Relaxed structures from a DFT study of SiH3SiHSiH3 adsorbed on Si-terminated tetragonal WSi2(112)

They can include metastable forms and reference structures, such as a clean host or a free molecule. Learned potentials proposed many of the starting structures, and made any amorphous part.

A slab (H7Si63W24), relaxed in rev-vdW-DF2 with the first 48 atoms held:
94
Lattice="12.8777 0 0 -3.2607 9.6582 0 0 0 27.5" pbc="T T F"
Si 3.079 3.092 6
Si 9.518 3.092 6
Si -0.154 6.311 6
Si 6.285 6.311 6
Si 3.051 9.531 6
Si 9.49 9.531 6
Si 5.51 2.3 6.67
Si 11.949 2.3 6.67
Si 2.276 5.519 6.67
Si 8.715 5.519 6.67
Si -0.957 8.739 6.67
Si 5.482 8.739 6.67
W 1.479 1.485 7.322
W 7.918 1.485 7.322
W 4.685 4.705 7.322
W 11.124 4.705 7.322
W 1.451 7.924 7.322
W 7.89 7.924 7.322
Si 3.887 0.671 7.973
Si 10.326 0.671 7.973
Si 0.654 3.89 7.973
Si 7.093 3.89 7.973
Si 3.86 7.109 7.973
Si 10.299 7.109 7.973
Si 3.085 3.098 8.643
Si 9.524 3.098 8.643
Si -0.148 6.317 8.643
Si 6.29 6.317 8.643
Si 3.057 9.537 8.643
Si 9.496 9.537 8.643
W 5.493 2.283 9.294
W 11.932 2.283 9.294
W 2.26 5.503 9.294
W 8.699 5.503 9.294
W -0.973 8.722 9.294
W 5.465 8.722 9.294
Si 1.462 1.468 9.946
Si 7.901 1.468 9.946
Si 4.668 4.688 9.946
Si 11.107 4.688 9.946
Si 1.435 7.907 9.946
Si 7.874 7.907 9.946
Si 3.893 0.676 10.616
Si 10.332 0.676 10.616
Si 0.66 3.896 10.616
Si 7.099 3.896 10.616
Si 3.866 7.115 10.616
Si 10.304 7.115 10.616
W 3.074 3.095 11.267
W 9.517 3.09 11.27
W -0.156 6.312 11.272
W 6.281 6.309 11.271
W 3.058 9.525 11.263
W 9.49 9.529 11.274
Si 5.511 2.298 11.875
Si 11.945 2.298 11.878
Si 2.267 5.521 11.876
Si 8.706 5.518 11.878
Si -0.957 8.737 11.878
Si 5.474 8.738 11.88
Si 1.469 1.453 12.771
Si 7.902 1.455 12.765
Si 4.668 4.674 12.752
Si 11.109 4.675 12.762
Si 1.428 7.906 12.79
Si 7.873 7.894 12.765
W 3.917 0.697 13.158
W 10.359 0.702 13.18
W 0.682 3.924 13.18
W 7.121 3.922 13.185
W 3.885 7.138 13.176
W 10.321 7.138 13.173
Si 3.081 3.038 13.884
Si 9.523 3.053 13.885
Si -0.165 6.291 13.883
Si 6.287 6.272 13.887
Si 3.051 9.491 13.883
Si 9.507 9.484 13.891
Si -0.751 2.232 14.38
Si 5.641 2.239 14.366
Si 2.462 5.434 14.371
Si 8.912 5.448 14.375
Si 5.665 8.661 14.384
Si -0.807 8.683 14.49
H 1.695 2.253 16.648
H 2.315 8.262 16.832
Si -0.794 8.802 16.84
H 1.06 6.221 17.247
H 4.015 1.887 17.266
H -2.024 8.173 17.428
Si 2.614 1.403 17.47
Si 1.141 7.683 17.557
H 2.26 1.57 18.913
H 1.361 7.85 19.027

A slab (H7Si63W24), relaxed in rev-vdW-DF2 with the first 48 atoms held:
94
Lattice="12.8777 0 0 -3.2607 9.6582 0 0 0 27.5" pbc="T T F"
Si 3.079 3.092 6
Si 9.518 3.092 6
Si -0.154 6.311 6
Si 6.285 6.311 6
Si 3.051 9.531 6
Si 9.49 9.531 6
Si 5.51 2.3 6.67
Si 11.949 2.3 6.67
Si 2.276 5.519 6.67
Si 8.715 5.519 6.67
Si -0.957 8.739 6.67
Si 5.482 8.739 6.67
W 1.479 1.485 7.322
W 7.918 1.485 7.322
W 4.685 4.705 7.322
W 11.124 4.705 7.322
W 1.451 7.924 7.322
W 7.89 7.924 7.322
Si 3.887 0.671 7.973
Si 10.326 0.671 7.973
Si 0.654 3.89 7.973
Si 7.093 3.89 7.973
Si 3.86 7.109 7.973
Si 10.299 7.109 7.973
Si 3.085 3.098 8.643
Si 9.524 3.098 8.643
Si -0.148 6.317 8.643
Si 6.29 6.317 8.643
Si 3.057 9.537 8.643
Si 9.496 9.537 8.643
W 5.493 2.283 9.294
W 11.932 2.283 9.294
W 2.26 5.503 9.294
W 8.699 5.503 9.294
W -0.973 8.722 9.294
W 5.465 8.722 9.294
Si 1.462 1.468 9.946
Si 7.901 1.468 9.946
Si 4.668 4.688 9.946
Si 11.107 4.688 9.946
Si 1.435 7.907 9.946
Si 7.874 7.907 9.946
Si 3.893 0.676 10.616
Si 10.332 0.676 10.616
Si 0.66 3.896 10.616
Si 7.099 3.896 10.616
Si 3.866 7.115 10.616
Si 10.304 7.115 10.616
W 3.074 3.095 11.266
W 9.518 3.09 11.27
W -0.155 6.311 11.273
W 6.281 6.31 11.271
W 3.058 9.525 11.261
W 9.49 9.529 11.274
Si 5.511 2.298 11.877
Si 11.945 2.298 11.875
Si 2.268 5.52 11.876
Si 8.706 5.518 11.878
Si -0.958 8.737 11.879
Si 5.474 8.738 11.88
Si 1.471 1.451 12.774
Si 7.902 1.456 12.765
Si 4.669 4.673 12.752
Si 11.109 4.674 12.761
Si 1.43 7.906 12.786
Si 7.873 7.894 12.765
W 3.917 0.696 13.158
W 10.358 0.702 13.179
W 0.684 3.923 13.184
W 7.121 3.921 13.184
W 3.884 7.138 13.177
W 10.321 7.138 13.172
Si 3.085 3.037 13.883
Si 9.521 3.052 13.886
Si -0.166 6.286 13.882
Si 6.287 6.271 13.888
Si 3.054 9.494 13.878
Si 9.507 9.48 13.89
Si -0.749 2.227 14.37
Si 5.638 2.238 14.372
Si 2.469 5.431 14.375
Si 8.914 5.446 14.374
Si 5.666 8.66 14.384
Si -0.779 8.66 14.491
H 2.566 2.25 16.804
Si -0.786 8.728 16.844
H 2.369 9.159 16.872
H 0.329 1.403 17.228
H 1.752 6.84 17.243
H -1.723 7.694 17.402
Si 1.781 1.204 17.533
Si 1.398 8.257 17.568
H 1.991 1.395 19.001
H 1.537 8.464 19.042

A slab (H7Si63W24), relaxed in rev-vdW-DF2 with the first 48 atoms held:
94
Lattice="12.8777 0 0 -3.2607 9.6582 0 0 0 27.5" pbc="T T F"
Si 3.079 3.092 6
Si 9.518 3.092 6
Si -0.154 6.311 6
Si 6.285 6.311 6
Si 3.051 9.531 6
Si 9.49 9.531 6
Si 5.51 2.3 6.67
Si 11.949 2.3 6.67
Si 2.276 5.519 6.67
Si 8.715 5.519 6.67
Si -0.957 8.739 6.67
Si 5.482 8.739 6.67
W 1.479 1.485 7.322
W 7.918 1.485 7.322
W 4.685 4.705 7.322
W 11.124 4.705 7.322
W 1.451 7.924 7.322
W 7.89 7.924 7.322
Si 3.887 0.671 7.973
Si 10.326 0.671 7.973
Si 0.654 3.89 7.973
Si 7.093 3.89 7.973
Si 3.86 7.109 7.973
Si 10.299 7.109 7.973
Si 3.085 3.098 8.643
Si 9.524 3.098 8.643
Si -0.148 6.317 8.643
Si 6.29 6.317 8.643
Si 3.057 9.537 8.643
Si 9.496 9.537 8.643
W 5.493 2.283 9.294
W 11.932 2.283 9.294
W 2.26 5.503 9.294
W 8.699 5.503 9.294
W -0.973 8.722 9.294
W 5.465 8.722 9.294
Si 1.462 1.468 9.946
Si 7.901 1.468 9.946
Si 4.668 4.688 9.946
Si 11.107 4.688 9.946
Si 1.435 7.907 9.946
Si 7.874 7.907 9.946
Si 3.893 0.676 10.616
Si 10.332 0.676 10.616
Si 0.66 3.896 10.616
Si 7.099 3.896 10.616
Si 3.866 7.115 10.616
Si 10.304 7.115 10.616
W 3.075 3.09 11.273
W 9.518 3.092 11.274
W -0.148 6.306 11.263
W 6.284 6.311 11.273
W 3.051 9.528 11.271
W 9.485 9.534 11.267
Si 5.5 2.298 11.874
Si 11.94 2.3 11.879
Si 2.268 5.519 11.881
Si 8.713 5.519 11.881
Si -0.956 8.737 11.874
Si 5.478 8.736 11.88
Si 1.462 1.455 12.753
Si 7.904 1.453 12.76
Si 4.668 4.675 12.763
Si 11.104 4.688 12.779
Si 1.436 7.893 12.768
Si 7.884 7.892 12.77
W 3.915 0.702 13.184
W 10.355 0.704 13.183
W 0.678 3.919 13.18
W 7.114 3.917 13.167
W 3.893 7.14 13.178
W 10.328 7.135 13.158
Si 3.081 3.049 13.89
Si 9.504 3.068 13.882
Si -0.153 6.273 13.883
Si 6.304 6.257 13.889
Si 3.058 9.487 13.886
Si 9.493 9.479 13.884
Si -0.751 2.22 14.379
Si 5.713 2.221 14.363
Si 2.476 5.434 14.385
Si -0.829 8.68 14.365
Si 5.677 8.652 14.382
Si 8.896 5.434 14.495
H 8.213 8.684 16.631
H 5.561 5.492 16.801
Si 8.738 5.558 16.846
H -2.363 8.186 17.224
H 6.504 3.33 17.383
H 9.82 4.714 17.461
Si 9.089 7.797 17.461
Si 6.638 4.805 17.583
H 8.764 8.024 18.903
H 6.442 5.116 19.033

A slab (H7Si63W24), relaxed in rev-vdW-DF2 with the first 48 atoms held:
94
Lattice="12.8777 0 0 -3.2607 9.6582 0 0 0 27.5" pbc="T T F"
Si 3.079 3.092 6
Si 9.518 3.092 6
Si -0.154 6.311 6
Si 6.285 6.311 6
Si 3.051 9.531 6
Si 9.49 9.531 6
Si 5.51 2.3 6.67
Si 11.949 2.3 6.67
Si 2.276 5.519 6.67
Si 8.715 5.519 6.67
Si -0.957 8.739 6.67
Si 5.482 8.739 6.67
W 1.479 1.485 7.322
W 7.918 1.485 7.322
W 4.685 4.705 7.322
W 11.124 4.705 7.322
W 1.451 7.924 7.322
W 7.89 7.924 7.322
Si 3.887 0.671 7.973
Si 10.326 0.671 7.973
Si 0.654 3.89 7.973
Si 7.093 3.89 7.973
Si 3.86 7.109 7.973
Si 10.299 7.109 7.973
Si 3.085 3.098 8.643
Si 9.524 3.098 8.643
Si -0.148 6.317 8.643
Si 6.29 6.317 8.643
Si 3.057 9.537 8.643
Si 9.496 9.537 8.643
W 5.493 2.283 9.294
W 11.932 2.283 9.294
W 2.26 5.503 9.294
W 8.699 5.503 9.294
W -0.973 8.722 9.294
W 5.465 8.722 9.294
Si 1.462 1.468 9.946
Si 7.901 1.468 9.946
Si 4.668 4.688 9.946
Si 11.107 4.688 9.946
Si 1.435 7.907 9.946
Si 7.874 7.907 9.946
Si 3.893 0.676 10.616
Si 10.332 0.676 10.616
Si 0.66 3.896 10.616
Si 7.099 3.896 10.616
Si 3.866 7.115 10.616
Si 10.304 7.115 10.616
W 3.078 3.091 11.274
W 9.524 3.087 11.261
W -0.155 6.31 11.27
W 6.28 6.315 11.266
W 3.051 9.53 11.273
W 9.487 9.529 11.271
Si 5.509 2.299 11.879
Si 11.94 2.3 11.88
Si 2.273 5.517 11.875
Si 8.717 5.517 11.877
Si -0.966 8.737 11.878
Si 5.473 8.74 11.877
Si 1.461 1.456 12.765
Si 7.896 1.467 12.786
Si 4.677 4.67 12.775
Si 11.108 4.676 12.765
Si 1.436 7.894 12.761
Si 7.874 7.893 12.752
W 3.91 0.699 13.172
W 10.35 0.7 13.177
W 0.686 3.922 13.179
W 7.123 3.916 13.158
W 3.89 7.143 13.184
W 10.326 7.141 13.184
Si 3.096 3.041 13.89
Si 9.52 3.055 13.878
Si -0.151 6.271 13.886
Si 6.29 6.257 13.883
Si 3.04 9.505 13.882
Si 9.493 9.49 13.888
Si -0.745 2.221 14.384
Si 2.457 5.446 14.37
Si 8.845 5.457 14.372
Si -0.758 8.665 14.374
Si 5.674 8.651 14.375
Si 5.69 2.219 14.491
Si 5.681 2.291 16.843
H 5.702 5.472 16.79
H 8.827 2.791 16.886
H 8.258 0.458 17.248
H 3.485 4.578 17.222
H 4.764 1.239 17.403
Si 4.942 4.412 17.525
Si 7.872 1.866 17.574
H 8 2.072 19.049
H 5.15 4.615 18.992

A slab (H7Si63W24), relaxed in rev-vdW-DF2 with the first 48 atoms held:
94
Lattice="12.8777 0 0 -3.2607 9.6582 0 0 0 27.5" pbc="T T F"
Si 3.079 3.092 6
Si 9.518 3.092 6
Si -0.154 6.311 6
Si 6.285 6.311 6
Si 3.051 9.531 6
Si 9.49 9.531 6
Si 5.51 2.3 6.67
Si 11.949 2.3 6.67
Si 2.276 5.519 6.67
Si 8.715 5.519 6.67
Si -0.957 8.739 6.67
Si 5.482 8.739 6.67
W 1.479 1.485 7.322
W 7.918 1.485 7.322
W 4.685 4.705 7.322
W 11.124 4.705 7.322
W 1.451 7.924 7.322
W 7.89 7.924 7.322
Si 3.887 0.671 7.973
Si 10.326 0.671 7.973
Si 0.654 3.89 7.973
Si 7.093 3.89 7.973
Si 3.86 7.109 7.973
Si 10.299 7.109 7.973
Si 3.085 3.098 8.643
Si 9.524 3.098 8.643
Si -0.148 6.317 8.643
Si 6.29 6.317 8.643
Si 3.057 9.537 8.643
Si 9.496 9.537 8.643
W 5.493 2.283 9.294
W 11.932 2.283 9.294
W 2.26 5.503 9.294
W 8.699 5.503 9.294
W -0.973 8.722 9.294
W 5.465 8.722 9.294
Si 1.462 1.468 9.946
Si 7.901 1.468 9.946
Si 4.668 4.688 9.946
Si 11.107 4.688 9.946
Si 1.435 7.907 9.946
Si 7.874 7.907 9.946
Si 3.893 0.676 10.616
Si 10.332 0.676 10.616
Si 0.66 3.896 10.616
Si 7.099 3.896 10.616
Si 3.866 7.115 10.616
Si 10.304 7.115 10.616
W 3.079 3.09 11.274
W 9.524 3.087 11.263
W -0.155 6.31 11.27
W 6.279 6.315 11.268
W 3.051 9.53 11.272
W 9.487 9.529 11.271
Si 5.507 2.299 11.88
Si 11.941 2.299 11.88
Si 2.273 5.517 11.874
Si 8.716 5.518 11.875
Si -0.966 8.738 11.878
Si 5.474 8.738 11.878
Si 1.462 1.455 12.766
Si 7.897 1.467 12.781
Si 4.678 4.67 12.775
Si 11.108 4.675 12.764
Si 1.436 7.893 12.758
Si 7.872 7.892 12.757
W 3.911 0.699 13.174
W 10.351 0.699 13.176
W 0.685 3.921 13.177
W 7.123 3.916 13.159
W 3.889 7.144 13.182
W 10.327 7.141 13.184
Si 3.095 3.04 13.89
Si 9.521 3.053 13.88
Si -0.15 6.27 13.886
Si 6.286 6.257 13.889
Si 3.041 9.502 13.881
Si 9.494 9.492 13.887
Si -0.749 2.225 14.384
Si 2.46 5.443 14.367
Si 8.847 5.46 14.364
Si -0.753 8.662 14.374
Si 5.665 8.658 14.38
Si 5.709 2.204 14.492
H 8.867 1.614 16.814
Si 5.731 2.291 16.841
H 5.008 5.364 16.76
H 3.046 4.004 17.236
H 8.408 3.956 17.259
H 5.152 1.038 17.434
Si 7.959 2.556 17.54
Si 4.506 4.174 17.518
H 8.082 2.308 19.009
H 4.68 4.438 18.98
